Relaxed surfaces of Cs2NaCrF6 (Fm-3m)

Miller indices refer to the conventional cell with roughly a = 8.7 Å. A slab's termination, or an adsorbate's site, needn't be the most stable one. Unless it was free, the lattice is the bulk crystal's, which may come from another functional.

A (111) slab (6 Cr, 12 Cs, 36 F and 6 Na atoms, net moment 18 μB), relaxed in r2SCAN+U:
60
Lattice="6.1401 0 0 0 10.635 0 0 0 31.4201" pbc="T T F"
Na 0 3.549 8.738
Cs 0 7.277 9.363
Cs 3.07 1.591 9.455
F 1.713 4.483 9.513
F 4.427 4.483 9.513
F 0 1.619 9.603
F 3.07 6.817 9.557
F 1.335 9.905 9.645
F 4.805 9.905 9.645
Cr 3.07 5.288 10.64
Cr 0 0.031 10.736
F 1.387 0.841 11.847
F 4.754 0.841 11.847
F 3.07 3.684 11.757
F 1.684 6.072 11.753
F 4.456 6.072 11.753
F 0 9.069 11.843
Cs 3.07 8.835 11.857
Cs 0 3.557 12.044
Na 3.07 1.752 13.218
Na 0 7.114 13.186
Cs 3.07 5.327 14.426
Cs 0 10.626 14.467
F 1.372 2.756 14.603
F 4.768 2.756 14.603
F 0 5.126 14.592
F 1.704 8.072 14.586
F 4.436 8.072 14.586
F 3.07 10.444 14.6
Cr 0 3.545 15.71
Cr 3.07 8.862 15.71
F 0 1.964 16.828
F 1.372 4.334 16.817
F 4.768 4.334 16.817
F 3.07 7.281 16.82
F 1.704 9.653 16.834
F 4.436 9.653 16.834
Cs 3.07 1.763 16.994
Cs 0 7.099 16.953
Na 3.07 5.338 18.202
Na 0 10.611 18.234
Cs 0 3.533 19.376
F 1.387 6.249 19.573
F 4.754 6.249 19.573
F 0 8.656 19.577
Cs 3.07 8.89 19.563
F 1.684 1.018 19.667
F 4.456 1.018 19.667
F 3.07 3.406 19.663
Cr 0 7.059 20.684
Cr 3.07 1.802 20.78
F 0 5.471 21.817
F 1.335 7.82 21.775
F 4.805 7.82 21.775
F 3.07 0.273 21.863
F 1.713 2.607 21.907
F 4.427 2.607 21.907
Cs 3.07 5.499 21.965
Cs 0 10.448 22.057
Na 0 3.541 22.682

A (100) slab (3 Cr, 6 Cs, 18 F and 3 Na atoms, net moment 9 μB), relaxed in r2SCAN+U:
30
Lattice="6.1401 0 0 0 6.1401 0 0 0 29.4051" pbc="T T F"
Cs 3.07 0 8.262
F 3.07 3.07 8.41
F 1.72 1.656 10.313
F 4.42 1.656 10.313
Cr 3.07 3.07 10.296
F 1.72 4.484 10.313
F 4.42 4.484 10.313
Na 0 0 10.56
F 3.07 3.07 12.255
Cs 3.07 0 12.541
Cs 0 3.07 12.455
F 0 0 12.775
Cr 0 0 14.703
F 1.363 1.371 14.703
F 4.777 1.371 14.703
Na 3.07 3.07 14.703
F 1.363 4.769 14.703
F 4.777 4.769 14.703
F 0 0 16.63
Cs 3.07 0 16.864
Cs 0 3.07 16.95
F 3.07 3.07 17.15
Na 0 0 18.845
F 1.72 1.656 19.093
F 4.42 1.656 19.093
Cr 3.07 3.07 19.109
F 1.72 4.484 19.093
F 4.42 4.484 19.093
F 3.07 3.07 20.995
Cs 3.07 0 21.144

A (110) slab (4 Cr, 8 Cs, 24 F and 4 Na atoms, net moment 12 μB), relaxed in r2SCAN+U:
40
Lattice="6.1401 0 0 0 8.6834 0 0 0 28.3267" pbc="T T F"
F 1.361 0 8.336
F 4.779 0 8.336
Cs 3.07 2.046 9.377
Cs 3.07 6.637 9.377
Cr 0 0 9.613
F 0 1.98 9.652
F 0 6.704 9.652
Na 0 4.342 9.894
F 1.4 0 11.005
F 4.74 0 11.005
F 1.732 4.342 11.183
F 4.408 4.342 11.183
Na 3.07 0 12.611
F 3.07 2.411 12.562
Cr 3.07 4.342 12.571
F 3.07 6.273 12.562
Cs 0 2.132 12.667
Cs 0 6.551 12.667
F 1.701 4.342 13.935
F 4.439 4.342 13.935
F 1.369 0 14.391
F 4.771 0 14.391
Cs 3.07 2.21 15.659
Na 0 4.342 15.716
Cs 3.07 6.474 15.659
Cr 0 0 15.755
F 0 1.931 15.765
F 0 6.753 15.765
F 1.338 0 17.144
F 4.802 0 17.144
F 1.67 4.342 17.322
F 4.47 4.342 17.322
Na 3.07 0 18.432
F 3.07 2.362 18.675
Cr 3.07 4.342 18.713
F 3.07 6.321 18.675
Cs 0 2.295 18.95
Cs 0 6.388 18.95
F 1.709 4.342 19.991
F 4.431 4.342 19.991

A (310) slab (8 Cr, 16 Cs, 48 F and 8 Na atoms, net moment 24 μB), relaxed in r2SCAN+U:
80
Lattice="8.6834 0 0 0 13.7297 0 0 0 27.2146" pbc="T T F"
F 0 6.633 8.19
F 4.342 13.1 8.502
Cs 2.289 1.384 8.799
Cs 6.394 1.384 8.799
F 1.909 8.335 8.868
F 6.775 8.335 8.868
Cr 0 8.295 9.014
Na 4.342 8.629 9.001
F 4.342 3.349 9.363
F 0 10.13 9.527
F 0 3.221 9.644
F 4.342 10.62 9.721
Cs 2.177 5.383 9.94
Cs 6.506 5.383 9.94
Cr 4.342 12.44 10.268
F 2.392 12.472 10.297
F 6.292 12.472 10.297
Na 0 12.252 10.417
F 0 7.623 10.745
F 4.342 0.549 10.896
F 0 0.834 10.863
F 4.342 7.462 10.94
Cr 0 2.682 11.477
F 1.93 2.69 11.476
F 6.753 2.69 11.476
Na 4.342 2.759 11.527
Cs 2.18 9.695 11.616
Cs 6.503 9.695 11.616
F 0 4.541 12.02
F 4.342 11.811 12.135
F 4.342 5.02 12.163
F 0 11.623 12.605
F 2.407 6.835 12.773
Cr 4.342 6.843 12.78
F 6.276 6.835 12.773
Na 0 6.787 12.887
Cs 2.178 0.027 13.015
Cs 6.505 0.027 13.015
F 0 2.11 13.328
F 4.342 8.665 13.439
F 0 9.184 13.776
F 4.342 2.009 13.886
Cs 2.163 4.092 14.199
Cs 6.52 4.092 14.199
Na 4.342 11.062 14.328
Cr 0 11.006 14.435
F 1.934 11.013 14.442
F 6.749 11.013 14.442
F 4.342 6.226 14.61
F 0 6.038 15.08
F 0 12.828 15.051
F 4.342 13.308 15.195
Cs 2.161 8.154 15.599
Cs 6.522 8.154 15.599
Na 0 1.359 15.688
F 2.411 1.429 15.739
Cr 4.342 1.437 15.738
F 6.272 1.429 15.739
F 0 3.57 16.319
F 0 10.387 16.275
F 4.342 3.285 16.351
F 4.342 10.226 16.469
Na 4.342 5.596 16.798
Cr 0 5.409 16.947
F 1.95 5.376 16.918
F 6.733 5.376 16.918
Cs 2.164 12.465 17.274
Cs 6.519 12.465 17.274
F 0 7.228 17.493
F 4.342 0.898 17.57
F 4.342 7.718 17.688
F 0 0.77 17.852
Na 0 9.22 18.213
Cr 4.342 9.554 18.201
F 2.433 9.514 18.347
F 6.25 9.514 18.347
Cs 2.052 2.735 18.415
Cs 6.631 2.735 18.415
F 0 4.749 18.712
F 4.342 11.216 19.024

A (210) slab (6 Cr, 12 Cs, 36 F and 6 Na atoms, net moment 18 μB), relaxed in r2SCAN+U with the first 24 atoms held:
60
Lattice="8.6834 0 0 -4.3417 9.7084 0 0 0 28.6844" pbc="T T F"
F 0 8.632 12.073
F 4.342 5.614 12.728
Cs 2.171 0.971 12.833
Cs 6.513 0.971 12.833
F 0 6.036 12.939
F 4.342 3.018 13.593
F -1.935 7.767 13.804
Cr 0 7.767 13.804
F 1.935 7.767 13.804
Na 4.342 7.767 13.804
F 0 2.807 14.015
F 0 9.497 14.669
Cs -2.171 4.854 14.775
Cs 2.171 4.854 14.775
F 0 0.211 14.88
F 0 6.901 15.535
Cr 0 1.942 15.746
F 1.935 1.942 15.746
Na 4.342 1.942 15.746
F 6.748 1.942 15.746
F 4.342 6.69 15.957
F 0 3.672 16.611
Cs -2.171 8.738 16.717
Cs 2.171 8.738 16.717
F 0 1.048 8.318
Cs 2.026 3.031 8.982
Cs 6.657 3.031 8.982
F 4.342 8.092 9.122
Cr 0 0.066 9.932
F 0 4.849 9.855
F 1.984 0.098 9.955
F 6.699 0.098 9.955
F 4.342 4.702 10.14
Na 4.342 0.12 10.241
Cs -2.208 6.777 10.743
Cs 2.208 6.777 10.743
F 0 1.802 10.862
F 4.342 2.177 10.938
F 4.342 8.864 11.678
Na 0 3.927 11.902
F 2.413 3.881 11.851
Cr 4.342 3.891 11.866
F 6.27 3.881 11.851
F 4.342 4.03 16.822
F 0 1.114 17.521
F -2.385 5.774 17.647
F 2.385 5.774 17.647
Na 0 6.001 17.566
Cr 4.342 5.796 17.686
F 4.342 0.935 17.829
F 4.342 7.527 18.475
F 0 7.991 18.729
Cs 2.239 3.016 18.814
Cs 6.444 3.016 18.814
F 4.342 4.909 19.338
Na 4.342 9.43 19.39
Cr 4.342 0.038 19.463
F -1.911 9.707 19.586
F 1.911 9.707 19.586
F 4.342 1.593 20.461
